Relaxed crystal structures

ZnS (P63mc), relaxed in PBE:
{"group": "P6_3mc", "cell": {"a": 3.849, "c": 31.442}, "sites": [["Zn", "2a", 0, 0, 0], ["Zn", "2a", 0, 0, 0.2002], ["Zn", "2b", "1/3", "2/3", 0.1001], ["Zn", "2b", "1/3", "2/3", 0.4001], ["Zn", "2b", "1/3", "2/3", 0.8001], ["S", "2a", 0, 0, 0.075], ["S", "2a", 0, 0, 0.2751], ["S", "2b", "1/3", "2/3", 0.1752], ["S", "2b", "1/3", "2/3", 0.475], ["S", "2b", "1/3", "2/3", 0.8751]]}

Zn2SiS4 (Pmn21), relaxed in PBE:
{"group": "Pmn2_1", "cell": {"a": 7.751, "b": 6.303, "c": 6.112}, "sites": [["Zn", "4b", 0.2464, 0.3207, 0], ["Si", "2a", 0, 0.8201, -0.0025], ["S", "2a", 0, 0.8229, 0.3494], ["S", "2a", 0, 0.1393, 0.8711], ["S", "4b", 0.2637, 0.3204, 0.3868]]}

MgZnS2 (I-42d), relaxed in PBE:
{"group": "I-42d", "cell": {"a": 5.582, "c": 11.105}, "sites": [["Zn", "4a", 0, 0, 0], ["Mg", "4b", 0, 0, 0.5], ["S", "8d", 0.2356, 0.25, 0.125]]}

ZnSO2 (I-42d), relaxed in PBE:
{"group": "I-42d", "cell": {"a": 6.231, "c": 12.837}, "sites": [["S", "4a", 0, 0, 0], ["S", "4b", 0, 0, 0.5], ["Zn", "8d", 0.1218, 0.25, 0.125], ["O", "16e", 0.3026, 0.4902, 0.0657]]}

Zn3(SO4)S2 (P21), relaxed in PBE:
{"group": "P2_1", "cell": {"a": 7.255, "b": 6.652, "c": 7.478, "beta": 118.49}, "sites": [["Zn", "2a", 0.335, 0.843, 0.4039], ["Zn", "2a", 0.9298, 0.8413, 0.5634], ["Zn", "2a", 0.7577, 0.9869, -0.0227], ["S", "2a", 0.0199, 0.0015, 0.3314], ["S", "2a", 0.664, -0.0101, 0.6155], ["S", "2a", 0.3145, 0.9979, -0.0084], ["O", "2a", 0.5436, 0.0302, 0.077], ["O", "2a", 0.277, 0.8201, 0.0974], ["O", "2a", 0.2149, 0.1741, 0.0329], ["O", "2a", 0.2206, 0.9545, 0.7707]]}

BaZnS2 (Pnma), relaxed in PBE:
{"group": "Pnma", "cell": {"a": 7.178, "b": 4.057, "c": 13.902}, "sites": [["Ba", "4c", 0.7078, 0.75, 0.3705], ["Zn", "4c", 0.2362, 0.25, 0.3625], ["S", "4c", 0.2662, 0.75, 0.4503], ["S", "4c", 0.9732, 0.25, 0.2613]]}

Zn2SiS4 (Pc), relaxed in PBE:
{"group": "Pn", "cell": {"a": 7.321, "b": 6.515, "c": 6.119, "beta": 90.46}, "sites": [["Si", "2a", 0, 0.8309, 0], ["Zn", "2a", 0.4993, 0.8518, -0.001], ["Zn", "2a", 0.2481, 0.3286, 0.0006], ["S", "2a", 0.0128, 0.8164, 0.3519], ["S", "2a", 0.4888, 0.8575, 0.3866], ["S", "2a", 0.2628, 0.3348, 0.3873], ["S", "2a", 0.7343, 0.3281, 0.3712]]}

MgZnS2 (P41212), relaxed in PBE:
{"group": "P4_12_12", "cell": {"a": 6.744, "c": 7.958}, "sites": [["Zn", "4a", 0.1759, 0.1759, 0], ["Mg", "4a", 0.8293, 0.8293, 0], ["S", "8b", 0.3208, 0.3036, 0.7563]]}

ZnS2 (Pa-3), relaxed in PBE:
{"group": "Pa-3", "cell": {"a": 5.999}, "sites": [["Zn", "4a", 0, 0, 0], ["S", "8c", 0.3995, 0.3995, 0.3995]]}

MgZnS2 (P3m1), relaxed in PBE:
{"group": "P3m1", "cell": {"a": 3.944, "c": 6.428}, "sites": [["Zn", "1b", "1/3", "2/3", 0], ["Mg", "1c", "2/3", "1/3", 0.4975], ["S", "1b", "1/3", "2/3", 0.3668], ["S", "1c", "2/3", "1/3", 0.8831]]}
